Relaxed structures from a DFT study of the reaction O-Zr(C5H5)(NMe2)2* + O3 → O-Zr(NMe2)2(C5H5O3)* (oxidant's insertion; following O-H* + ZrCp(NMe2)3 → O-Zr(C5H5)(NMe2)2* + HNMe2; the grafted Zr is bonded to one O of the surface) on α-cristobalite SiO2(101) with 4.9 single silanols per nm²

They can include metastable forms and reference structures, such as a clean host or a free molecule. Learned potentials proposed many of the starting structures, and made any amorphous part.

A slab (C9H32N2O67Si32Zr), relaxed in r2SCAN+rVV10 with the first 40 atoms held:
143
Lattice="12.8567 0 0 -2.0524 12.6918 0 0 0 25" pbc="T T F"
H 7.08 2.814 6
H 3.353 5.987 6
H -0.375 9.16 6
H 8.755 12.333 6
H 1.73 0.184 6.474
H 10.859 3.357 6.474
H 7.132 6.53 6.474
H 3.405 9.703 6.474
O 5.86 1.102 7.332
O 2.133 4.275 7.332
O 11.262 7.448 7.332
O 7.535 10.621 7.332
Si 6.589 2.542 7.355
Si 2.862 5.715 7.355
Si -0.866 8.888 7.355
Si 8.264 12.061 7.355
Si 2.254 0.295 7.843
O 9.267 0.518 7.774
Si 11.383 3.467 7.843
O 5.539 3.691 7.774
Si 7.656 6.64 7.843
O 1.812 6.864 7.774
Si 3.929 9.813 7.843
O 10.941 10.037 7.774
O 0 2.816 7.898
O 9.129 5.989 7.898
O 5.402 9.162 7.898
O 1.675 12.335 7.898
Si 5.232 0.017 8.345
O 2.383 1.84 8.29
Si 1.505 3.19 8.345
O 11.512 5.013 8.29
Si 10.634 6.363 8.345
O 7.785 8.186 8.29
Si 6.907 9.536 8.345
O 4.058 11.358 8.29
O 7.806 2.577 8.414
O 4.078 5.75 8.414
O 0.351 8.923 8.414
O 9.481 12.096 8.414
Si 9.101 1.719 8.846
Si 10.775 11.237 8.849
O 10.409 2.669 8.866
Si 5.381 4.893 8.856
O 6.681 5.851 8.863
Si 1.65 8.064 8.85
O 2.952 9.021 8.864
O -0.774 12.188 8.866
O 5.239 0.632 9.846
O 1.499 3.819 9.829
O 10.687 7.019 9.815
O 6.978 10.181 9.817
O 8.85 1.144 10.331
O 1.47 7.474 10.345
O 10.543 10.653 10.336
O 5.23 4.336 10.368
O 9.346 5.281 11.227
O 5.531 8.484 11.188
Si 6.317 9.899 11.25
Si 4.647 0.412 11.334
Si 0.935 3.596 11.323
Si 10.066 6.73 11.269
O 1.772 11.71 11.343
O 0.211 2.155 11.41
O 8.995 7.89 11.622
O 5.287 11.091 11.587
O 3.677 1.631 11.739
O -0.096 4.783 11.696
Si 9.451 1.298 11.825
O 10.918 0.64 11.866
Si 5.765 4.539 11.888
Si 1.976 7.686 11.866
Si 11.078 10.826 11.851
O -0.309 10.171 11.979
O 7.246 3.94 12.101
O 3.458 7.08 12.091
O 9.596 2.85 12.249
O 2.1 9.252 12.24
O 2.176 3.703 12.349
O 5.861 6.108 12.28
Si 4.999 7.466 12.332
O -1.646 12.372 12.286
O 5.853 0.385 12.419
Si 12.394 1.053 12.396
Si 8.805 4.25 12.361
O 11.226 6.797 12.388
O 7.464 9.892 12.391
Si 1.203 10.593 12.363
Si 5.125 12.211 12.744
O 8.447 0.512 12.826
Si 3.444 2.814 12.825
Si -0.327 5.933 12.82
Si 8.786 9.03 12.75
O 10.061 10.023 12.835
O 4.761 3.758 12.878
O 0.958 6.927 12.864
O 9.039 4.93 13.826
O 5.179 8.208 13.787
O 12.279 1.556 13.909
O 1.298 11.139 13.878
H 6.077 8.171 14.147
H 4.96 10.479 14.099
H 9.949 4.896 14.161
O 8.46 8.324 14.187
O 4.942 11.443 14.175
H 0.006 2.242 14.339
O 3.118 2.218 14.292
O -0.691 5.325 14.267
H 8.778 7.42 14.296
H 2.287 2.64 14.679
H -0.087 4.654 14.683
H 2.833 8.57 14.928
H 10.81 11.819 14.865
H 1.52 0.001 15.055
O 0.909 3.337 15.116
H 5.768 0.137 15.56
H 5.017 1.753 15.561
C -1.312 12.135 15.608
Zr 1.179 11.074 15.832
C 2.551 8.997 15.878
C 5.23 0.863 16.168
H 10.355 9.846 16.192
H 0.273 0.172 16.28
H 0.602 8.008 16.318
H 4.224 10.403 16.299
N -0.755 11 16.339
O 0.695 2.99 16.508
N 3.982 0.326 16.638
C 1.369 8.709 16.613
C 3.289 9.957 16.603
H 2.883 2.052 16.938
C 11.073 10.189 16.947
H 5.853 1.175 17.015
O 0.158 3.927 17.177
H -1.35 9.315 17.431
C 3.248 1.19 17.514
H 10.514 10.763 17.698
C 1.395 9.481 17.8
C 2.574 10.255 17.794
H 2.389 0.677 17.944
H 3.894 1.586 18.306
H 0.637 9.492 18.568
H 2.888 10.945 18.563

A slab (C9H32N2O67Si32Zr, net moment 1.7 μB), relaxed in r2SCAN+rVV10 with the first 40 atoms held:
143
Lattice="12.8567 0 0 -2.0524 12.6918 0 0 0 25" pbc="T T F"
H 7.08 2.814 6
H 3.353 5.987 6
H -0.375 9.16 6
H 8.755 12.333 6
H 1.73 0.184 6.474
H 10.859 3.357 6.474
H 7.132 6.53 6.474
H 3.405 9.703 6.474
O 5.86 1.102 7.332
O 2.133 4.275 7.332
O 11.262 7.448 7.332
O 7.535 10.621 7.332
Si 6.589 2.542 7.355
Si 2.862 5.715 7.355
Si -0.866 8.888 7.355
Si 8.264 12.061 7.355
Si 2.254 0.295 7.843
O 9.267 0.518 7.774
Si 11.383 3.467 7.843
O 5.539 3.691 7.774
Si 7.656 6.64 7.843
O 1.812 6.864 7.774
Si 3.929 9.813 7.843
O 10.941 10.037 7.774
O 0 2.816 7.898
O 9.129 5.989 7.898
O 5.402 9.162 7.898
O 1.675 12.335 7.898
Si 5.232 0.017 8.345
O 2.383 1.84 8.29
Si 1.505 3.19 8.345
O 11.512 5.013 8.29
Si 10.634 6.363 8.345
O 7.785 8.186 8.29
Si 6.907 9.536 8.345
O 4.058 11.358 8.29
O 7.806 2.577 8.414
O 4.078 5.75 8.414
O 0.351 8.923 8.414
O 9.481 12.096 8.414
Si 9.107 1.722 8.848
Si 1.645 8.065 8.845
Si 10.775 11.237 8.845
O 10.41 2.675 8.863
Si 5.378 4.894 8.854
O 6.681 5.846 8.863
O 2.952 9.017 8.866
O -0.773 12.188 8.866
O 5.287 0.617 9.845
O 1.534 3.826 9.832
O 10.71 7.003 9.814
O 6.913 10.138 9.848
O 8.921 1.166 10.349
O 1.406 7.478 10.329
O 10.527 10.658 10.328
O 5.189 4.329 10.357
O 9.228 5.371 11.235
Si 4.661 0.367 11.305
O 0.161 2.137 11.276
Si 0.912 3.57 11.295
Si 10.048 6.768 11.257
Si 6.32 9.912 11.336
O 1.801 11.659 11.308
O 5.516 8.51 11.368
O 3.641 1.581 11.627
O 9.059 7.998 11.557
O -0.111 4.753 11.684
O 5.342 11.145 11.703
Si 1.967 7.654 11.832
Si 11.088 10.823 11.832
Si 9.449 1.382 11.864
Si 5.717 4.52 11.878
O 3.431 7.001 11.947
O -0.3 10.161 11.923
O 10.907 0.713 12.05
O 7.191 3.89 12.057
O -1.621 12.384 12.239
O 9.589 2.946 12.253
O 5.826 6.072 12.305
O 2.09 9.211 12.253
Si 1.209 10.562 12.338
Si 12.446 1.072 12.356
O 2.09 3.564 12.411
Si 8.726 4.306 12.353
O 11.209 6.754 12.379
Si 4.925 7.417 12.412
O 7.508 9.904 12.434
O 5.795 0.371 12.457
O 8.406 0.643 12.841
Si 3.426 2.722 12.751
O 4.687 3.721 12.845
Si -0.328 5.919 12.796
O 0.959 6.895 12.848
Si 8.832 9.039 12.781
Si 5.121 12.288 12.832
O 10.097 10.061 12.856
O 8.989 4.927 13.835
O 1.232 11.147 13.85
O 12.569 1.681 13.86
O 4.834 7.986 13.912
H 8.79 5.863 13.985
H 0.499 2.195 14.07
O 8.703 8.159 14.125
H 3.384 1.042 14.163
O 3.161 1.979 14.191
O -0.52 5.312 14.289
O 4.931 11.692 14.322
H 11.463 4.941 14.46
H 5.572 8.018 14.556
H 2.374 8.149 14.735
H 7.992 8.362 14.795
H 5.747 11.374 14.772
H 10.496 11.568 14.792
H -0.83 12.411 15.003
O 7.079 10.548 15.521
C -1.605 11.834 15.536
C 2.154 8.582 15.697
H 3.404 12.551 15.706
O 6.73 8.358 15.833
Zr 0.914 10.741 15.767
H 10.073 9.484 15.985
H 3.92 9.877 16.023
H 4.85 1.492 16.102
H 0.179 7.691 16.217
O 6.395 9.624 16.162
N -1.048 10.651 16.185
H 10.8 12.519 16.263
C 2.981 9.488 16.388
C 4.926 0.455 16.452
C 0.997 8.343 16.489
N 1.565 12.615 16.732
C 10.773 9.819 16.758
H 2.545 1.673 17.046
H 11.206 8.943 17.238
H 5.525 0.47 17.374
H 10.195 10.378 17.505
C 2.816 0.754 17.586
C 2.345 9.805 17.62
C 1.123 9.094 17.68
H 1.905 0.239 17.886
H 2.738 10.458 18.385
H 3.382 1.062 18.473
H 0.405 9.137 18.485

A slab (C9H32N2O67Si32Zr), relaxed in r2SCAN+rVV10 with the first 40 atoms held:
143
Lattice="12.8567 0 0 -2.0524 12.6918 0 0 0 25" pbc="T T F"
H 7.08 2.814 6
H 3.353 5.987 6
H -0.375 9.16 6
H 8.755 12.333 6
H 1.73 0.184 6.474
H 10.859 3.357 6.474
H 7.132 6.53 6.474
H 3.405 9.703 6.474
O 5.86 1.102 7.332
O 2.133 4.275 7.332
O 11.262 7.448 7.332
O 7.535 10.621 7.332
Si 6.589 2.542 7.355
Si 2.862 5.715 7.355
Si -0.866 8.888 7.355
Si 8.264 12.061 7.355
Si 2.254 0.295 7.843
O 9.267 0.518 7.774
Si 11.383 3.467 7.843
O 5.539 3.691 7.774
Si 7.656 6.64 7.843
O 1.812 6.864 7.774
Si 3.929 9.813 7.843
O 10.941 10.037 7.774
O 0 2.816 7.898
O 9.129 5.989 7.898
O 5.402 9.162 7.898
O 1.675 12.335 7.898
Si 5.232 0.017 8.345
O 2.383 1.84 8.29
Si 1.505 3.19 8.345
O 11.512 5.013 8.29
Si 10.634 6.363 8.345
O 7.785 8.186 8.29
Si 6.907 9.536 8.345
O 4.058 11.358 8.29
O 7.806 2.577 8.414
O 4.078 5.75 8.414
O 0.351 8.923 8.414
O 9.481 12.096 8.414
Si 9.102 1.721 8.844
Si 1.647 8.066 8.847
Si 10.779 11.24 8.849
O 10.409 2.67 8.866
Si 5.376 4.891 8.851
O 6.679 5.848 8.865
O 2.956 9.015 8.866
O -0.772 12.191 8.865
O 5.248 0.642 9.842
O 1.559 3.867 9.796
O 10.691 6.971 9.849
O 6.95 10.113 9.851
O 8.87 1.144 10.333
O 5.192 4.292 10.339
O 1.409 7.504 10.339
O 10.569 10.681 10.349
O 0.229 2.115 11.208
Si 4.702 0.345 11.334
Si 0.966 3.557 11.252
O 9.292 5.28 11.259
Si 10.094 6.684 11.321
Si 6.391 9.857 11.338
O 1.955 11.578 11.315
O 5.616 8.446 11.423
O -0.1 4.7 11.638
O 9.099 7.893 11.721
O 5.367 11.056 11.686
Si 9.487 1.306 11.817
O 3.627 1.459 11.789
Si 1.995 7.623 11.839
Si -1.694 10.854 11.844
O 10.962 0.658 11.858
Si 5.742 4.435 11.854
O 3.464 6.961 11.879
O -0.223 10.204 11.926
O 7.224 3.811 11.995
O 9.636 2.858 12.249
Si 12.464 1.081 12.287
O 2.179 3.607 12.303
Si 8.744 4.207 12.343
O 5.839 5.984 12.299
O 2.125 9.159 12.335
O -1.583 12.406 12.292
O 5.925 0.4 12.399
Si 4.953 7.333 12.389
O 7.593 9.903 12.417
Si 1.294 10.548 12.375
O 11.239 6.614 12.469
O 8.513 0.522 12.84
Si 3.422 2.701 12.808
O 4.762 3.609 12.829
Si -0.253 5.81 12.811
O 1.003 6.826 12.829
Si 8.92 9.064 12.827
Si 5.182 12.227 12.781
O 10.187 10.065 12.864
O 12.523 1.728 13.776
O 8.812 4.834 13.844
O 1.344 11.196 13.849
H 12.328 2.666 13.89
O 4.934 7.908 13.911
H 9.686 4.99 14.216
O 3.061 2.174 14.293
O -0.398 5.078 14.25
O 8.793 8.469 14.329
H 5.133 10.613 14.299
O 4.957 11.559 14.254
H 4.401 7.351 14.519
H 8.186 7.736 14.458
H 0.447 4.91 14.74
H 2.574 2.902 14.784
H 10.835 11.964 14.798
H 1.508 0.206 15.009
O 3.057 5.108 14.991
H 3.124 9.079 15.032
H 5.683 0.535 15.446
O 1.993 4.337 15.438
O 3.015 6.355 15.376
C -1.31 12.309 15.551
H 5.095 2.189 15.751
Zr 1.202 11.371 15.808
C 2.758 9.455 15.976
H 10.438 9.966 16.082
H 0.24 0.333 16.212
C 5.208 1.189 16.178
H 0.898 8.27 16.268
N -0.73 11.197 16.293
H 4.244 11.019 16.508
N 3.921 0.675 16.575
C 1.562 9.045 16.622
H 2.855 2.448 16.84
C 3.343 10.477 16.751
C 11.12 10.33 16.86
H 5.861 1.264 17.057
H -1.276 9.468 17.338
C 3.164 1.557 17.413
H 10.519 10.863 17.608
H 2.276 1.059 17.799
C 1.423 9.811 17.805
C 2.517 10.696 17.887
H 3.78 1.925 18.242
H 0.613 9.745 18.515
H 2.699 11.412 18.674

A slab (C9H32N2O67Si32Zr), relaxed in r2SCAN+rVV10 with the first 40 atoms held:
143
Lattice="12.8567 0 0 -2.0524 12.6918 0 0 0 25" pbc="T T F"
H 7.08 2.814 6
H 3.353 5.987 6
H -0.375 9.16 6
H 8.755 12.333 6
H 1.73 0.184 6.474
H 10.859 3.357 6.474
H 7.132 6.53 6.474
H 3.405 9.703 6.474
O 5.86 1.102 7.332
O 2.133 4.275 7.332
O 11.262 7.448 7.332
O 7.535 10.621 7.332
Si 6.589 2.542 7.355
Si 2.862 5.715 7.355
Si -0.866 8.888 7.355
Si 8.264 12.061 7.355
Si 2.254 0.294 7.843
O 9.266 0.518 7.774
Si 11.383 3.467 7.843
O 5.539 3.691 7.774
Si 7.656 6.64 7.843
O 1.812 6.864 7.774
Si 3.929 9.813 7.843
O 10.942 10.037 7.774
O 0 2.816 7.898
O 9.129 5.989 7.898
O 5.402 9.162 7.898
O 1.675 12.335 7.898
Si 5.232 0.017 8.345
O 2.383 1.84 8.29
Si 1.505 3.19 8.345
O 11.512 5.013 8.29
Si 10.634 6.363 8.345
O 7.785 8.186 8.29
Si 6.907 9.536 8.345
O 4.058 11.358 8.29
O 7.806 2.577 8.414
O 4.078 5.75 8.414
O 0.351 8.923 8.414
O 9.48 12.096 8.414
Si 1.645 8.064 8.848
Si 10.777 11.239 8.843
Si 9.108 1.72 8.853
O 10.408 2.677 8.864
Si 5.375 4.892 8.862
O 6.682 5.843 8.865
O 2.953 9.014 8.867
O -0.773 12.19 8.866
O 5.246 0.625 9.849
O 1.548 3.863 9.805
O 10.654 6.999 9.828
O 6.981 10.147 9.831
O 1.397 7.481 10.333
O 10.538 10.667 10.331
O 8.943 1.147 10.355
O 5.178 4.348 10.376
O 0.161 2.121 11.168
Si 0.903 3.56 11.243
Si 4.654 0.348 11.328
O 9.242 5.323 11.265
Si 10.024 6.741 11.287
O 5.547 8.464 11.253
Si 6.337 9.878 11.279
O 1.831 11.619 11.307
O -0.152 4.718 11.625
O 5.315 11.09 11.58
O 3.63 1.532 11.733
O 9.013 7.941 11.663
Si 1.942 7.635 11.846
Si -1.753 10.851 11.831
Si 9.446 1.347 11.882
Si 5.669 4.513 11.915
O 3.424 7.012 11.942
O -0.298 10.174 11.947
O 10.933 0.754 12.107
O 7.15 3.905 12.102
O -1.598 12.412 12.232
Si 12.487 1.109 12.322
O 9.534 2.908 12.281
O 2.076 3.579 12.348
O 2.064 9.18 12.296
O 5.844 0.352 12.429
Si 8.69 4.281 12.383
O 5.766 6.063 12.374
O 11.208 6.746 12.388
Si 4.925 7.446 12.351
O 7.484 9.9 12.417
Si 1.218 10.558 12.369
O 8.424 0.535 12.833
Si 3.365 2.715 12.806
Si -0.351 5.859 12.758
O 0.942 6.828 12.834
Si 8.831 9.084 12.8
O 10.079 10.114 12.841
Si 5.131 12.191 12.752
O 4.658 3.686 12.875
O -0.127 1.828 13.77
O 5.037 8.249 13.762
O 8.841 4.951 13.86
O 1.286 11.169 13.85
H 0.805 1.928 14.027
H 5.058 10.448 14.109
O 2.882 2.133 14.243
H 9.743 5.05 14.19
O -0.69 5.163 14.191
O 4.98 11.411 14.171
H -0.385 4.256 14.308
O 8.746 8.444 14.286
H 8.28 7.608 14.378
H 4.878 7.741 14.585
H 3.315 1.428 14.772
O 3.227 5.843 14.815
H 10.644 11.705 14.832
H 2.735 8.636 14.866
H -0.743 12.663 15.017
H 5.708 0.145 15.466
C -1.484 12.064 15.567
H 5.312 1.83 15.841
C 2.491 9.034 15.839
Zr 1.144 11.152 15.829
O 3.847 5.846 15.926
O 4.697 6.806 16.111
H 10.373 9.661 16.089
C 5.207 0.792 16.188
H 4.163 10.46 16.23
H 0.054 0.059 16.253
N 3.807 0.422 16.331
H 0.555 8.043 16.303
N -0.847 10.965 16.27
C 1.332 8.736 16.593
C 3.239 10.005 16.553
C 11.044 10.07 16.856
H 3.134 2.297 17.032
H 5.741 0.716 17.146
C 3.137 1.238 17.327
H -1.319 9.241 17.359
H 2.099 0.924 17.452
H 10.417 10.597 17.589
C 1.369 9.517 17.775
C 2.548 10.295 17.753
H 3.638 1.172 18.303
H 2.863 10.997 18.511
H 0.624 9.524 18.556

A slab (C9H32N2O67Si32Zr), relaxed in r2SCAN+rVV10 with the first 40 atoms held:
143
Lattice="12.8567 0 0 -2.0524 12.6918 0 0 0 25" pbc="T T F"
H 7.08 2.814 6
H 3.353 5.987 6
H -0.375 9.16 6
H 8.755 12.333 6
H 1.73 0.184 6.474
H 10.859 3.357 6.474
H 7.132 6.53 6.474
H 3.405 9.703 6.474
O 5.86 1.102 7.332
O 2.133 4.275 7.332
O 11.262 7.448 7.332
O 7.535 10.621 7.332
Si 6.589 2.542 7.355
Si 2.862 5.715 7.355
Si -0.866 8.888 7.355
Si 8.264 12.061 7.355
Si 2.254 0.295 7.843
O 9.267 0.518 7.774
Si 11.383 3.467 7.843
O 5.539 3.691 7.774
Si 7.656 6.64 7.843
O 1.812 6.864 7.774
Si 3.929 9.813 7.843
O 10.941 10.037 7.774
O 0 2.816 7.898
O 9.129 5.989 7.898
O 5.402 9.162 7.898
O 1.675 12.335 7.898
Si 5.232 0.017 8.345
O 2.383 1.84 8.29
Si 1.505 3.19 8.345
O 11.512 5.013 8.29
Si 10.634 6.363 8.345
O 7.785 8.186 8.29
Si 6.907 9.536 8.345
O 4.058 11.358 8.29
O 7.806 2.577 8.414
O 4.078 5.75 8.414
O 0.351 8.923 8.414
O 9.481 12.096 8.414
Si 9.108 1.721 8.848
Si 10.778 11.24 8.846
O 10.407 2.679 8.863
Si 5.374 4.889 8.857
O 6.679 5.844 8.865
Si 1.649 8.064 8.851
O 2.953 9.019 8.866
O -0.771 12.19 8.864
O 1.548 3.888 9.79
O 10.64 7.002 9.828
O 6.961 10.156 9.831
O 5.234 0.609 9.856
O 8.941 1.139 10.343
O 1.44 7.485 10.345
O 10.556 10.68 10.341
O 5.172 4.302 10.352
O 0.173 2.137 11.138
Si 0.899 3.585 11.224
Si 4.645 0.369 11.343
O 9.203 5.36 11.28
Si 10.005 6.767 11.291
O 5.524 8.487 11.254
Si 6.312 9.903 11.281
O 1.826 11.638 11.381
O -0.168 4.736 11.596
O 5.305 11.123 11.601
O 3.62 1.558 11.722
O 9.014 7.985 11.665
Si -1.755 10.88 11.849
Si 9.461 1.364 11.86
Si 5.675 4.483 11.884
Si 1.949 7.639 11.872
O 3.429 7.024 12.048
O -0.306 10.195 12
O 10.946 0.768 12.08
O 7.15 3.862 12.079
O 9.559 2.93 12.232
O -1.588 12.443 12.24
Si 12.494 1.141 12.303
O 2.077 3.624 12.319
O 5.797 6.046 12.271
Si 4.966 7.428 12.347
O 2.05 9.183 12.332
O 5.84 0.397 12.44
Si 8.679 4.279 12.374
O 11.194 6.759 12.387
O 7.46 9.928 12.42
Si 1.21 10.566 12.429
Si -0.371 5.859 12.746
O 8.442 0.564 12.822
Si 3.347 2.742 12.798
O 0.923 6.83 12.834
Si 8.817 9.125 12.805
O 10.061 10.155 12.847
Si 5.129 12.244 12.758
O 4.652 3.702 12.87
O -0.136 1.9 13.733
O 5.217 8.158 13.771
O 8.804 4.903 13.868
O 1.293 11.114 13.936
H 0.793 1.985 14.013
O 2.825 2.171 14.216
O -0.706 5.142 14.168
H 9.697 5.062 14.198
O 4.936 11.514 14.201
H -0.443 4.218 14.257
O 8.718 8.501 14.295
H 5.48 10.73 14.335
H 8.052 7.823 14.437
H 4.837 7.822 14.602
H 3.243 1.515 14.837
H 1.265 8.355 14.829
H -0.854 12.66 14.829
H 3.449 9.566 14.876
H 10.53 11.738 15.105
H 5.654 0.249 15.464
C -1.521 12.281 15.616
H 5.296 1.97 15.667
C 1.767 8.38 15.797
C 3.111 9.197 15.844
Zr 1.13 11.384 15.895
O 2.205 7.016 15.988
H 0.096 0.464 16.116
C 5.173 0.976 16.12
O 4.092 8.177 16.197
N 3.758 0.651 16.315
N -0.787 11.432 16.537
H 3.205 2.608 16.902
O 3.307 7.164 16.872
C 2.9 10.222 16.931
C 0.984 8.914 16.962
H 5.715 0.979 17.075
H 10.455 10.196 17.094
C 3.133 1.572 17.257
H 0.038 8.491 17.26
H 2.078 1.326 17.385
H 3.754 10.725 17.365
C -1.647 10.856 17.543
C 1.789 9.742 17.704
H 10.673 11.642 18.092
H 3.62 1.527 18.24
H -1.07 10.279 18.265
H 1.509 10.15 18.672

A slab (C9H32N2O67Si32Zr), relaxed in r2SCAN+rVV10 with the first 40 atoms held:
143
Lattice="12.8567 0 0 -2.0524 12.6918 0 0 0 25" pbc="T T F"
H 7.08 2.814 6
H 3.353 5.987 6
H -0.375 9.16 6
H 8.755 12.333 6
H 1.73 0.184 6.474
H 10.859 3.357 6.474
H 7.132 6.53 6.474
H 3.405 9.703 6.474
O 5.86 1.102 7.332
O 2.133 4.275 7.332
O 11.262 7.448 7.332
O 7.535 10.621 7.332
Si 6.589 2.542 7.355
Si 2.862 5.715 7.355
Si -0.866 8.888 7.355
Si 8.264 12.061 7.355
Si 2.254 0.295 7.843
O 9.267 0.518 7.774
Si 11.383 3.467 7.843
O 5.539 3.691 7.774
Si 7.656 6.64 7.843
O 1.812 6.864 7.774
Si 3.929 9.813 7.843
O 10.941 10.037 7.774
O 0 2.816 7.898
O 9.129 5.989 7.898
O 5.402 9.162 7.898
O 1.675 12.335 7.898
Si 5.232 0.017 8.345
O 2.383 1.84 8.29
Si 1.505 3.19 8.345
O 11.512 5.013 8.29
Si 10.634 6.363 8.345
O 7.785 8.186 8.29
Si 6.907 9.536 8.345
O 4.058 11.358 8.29
O 7.806 2.577 8.414
O 4.078 5.75 8.414
O 0.351 8.923 8.414
O 9.481 12.096 8.414
Si 10.775 11.238 8.848
Si 9.109 1.72 8.853
O 10.408 2.679 8.863
Si 5.376 4.891 8.86
O 6.681 5.845 8.864
Si 1.65 8.066 8.854
O 2.954 9.019 8.864
O -0.775 12.188 8.866
O 5.233 0.644 9.84
O 1.512 3.86 9.803
O 10.667 7.003 9.824
O 6.957 10.168 9.822
O 10.529 10.662 10.336
O 8.953 1.151 10.357
O 5.183 4.334 10.369
O 1.457 7.501 10.357
O 0.14 2.143 11.239
O 9.207 5.335 11.228
O 5.497 8.495 11.231
Si 4.605 0.392 11.311
Si 0.873 3.59 11.25
Si 9.993 6.751 11.261
Si 6.28 9.915 11.255
O 1.752 11.675 11.264
O -0.18 4.764 11.606
O 8.973 7.955 11.595
O 5.26 11.124 11.56
O 3.604 1.598 11.707
Si 9.424 1.363 11.894
Si 5.66 4.527 11.909
Si 1.926 7.702 11.895
Si 11.052 10.836 11.854
O -0.34 10.189 12.004
O 7.139 3.928 12.136
O 3.405 7.103 12.133
O 10.905 0.779 12.165
O 9.518 2.929 12.279
O 2.066 3.663 12.326
O 5.771 6.092 12.304
O 2.028 9.256 12.314
O -1.663 12.393 12.267
O 5.787 0.368 12.419
Si 12.465 1.115 12.382
Si 8.685 4.306 12.374
O 11.147 6.766 12.396
Si 4.949 7.478 12.375
O 7.432 9.939 12.39
Si 1.176 10.633 12.368
Si -0.391 5.896 12.746
Si 8.745 9.068 12.75
Si 5.08 12.219 12.743
O 8.371 0.565 12.822
Si 3.331 2.768 12.802
O 0.884 6.889 12.834
O 10.024 10.06 12.842
O 4.636 3.731 12.879
O -0.107 1.781 13.843
O 8.905 5.011 13.83
O 5.151 8.203 13.828
O 1.289 11.308 13.816
H 0.836 1.877 14.076
H 4.895 10.486 14.137
O 2.81 2.189 14.211
H 9.805 4.959 14.18
O -0.734 5.186 14.173
H 6.057 8.196 14.17
O 8.399 8.335 14.161
O 4.949 11.449 14.166
H -0.352 4.317 14.338
H 8.717 7.434 14.284
H 3.269 1.63 14.926
H -1.811 11.831 14.884
H 5.565 1.736 15.324
H 3.462 12.668 15.279
H 2.049 9.037 15.429
H -1.104 9.39 15.557
C -1.382 11.553 15.842
Zr 1.117 11.642 15.761
C 5.275 0.847 15.902
C -0.898 10.273 16.147
H 3.634 9.006 16.203
N 3.857 0.87 16.263
C 2.566 9.177 16.388
H 0.774 0.825 16.814
H 5.919 0.789 16.788
H 3.864 2.906 16.836
C -0.979 12.479 16.81
N 2.315 10.503 16.925
H 2.208 8.39 17.067
C 3.583 1.92 17.229
H 2.524 1.945 17.478
C -0.74 10.205 17.648
H 0.089 9.614 18.033
H 4.088 10.643 18.059
C -0.749 11.721 18.096
H 4.153 1.764 18.154
C 3.001 10.762 18.167
O 10.955 9.669 18.317
O 10.094 10.809 18.436
H 2.806 11.782 18.505
H 0.098 12.026 18.715
H 2.673 10.074 18.96
O -1.874 11.787 18.993
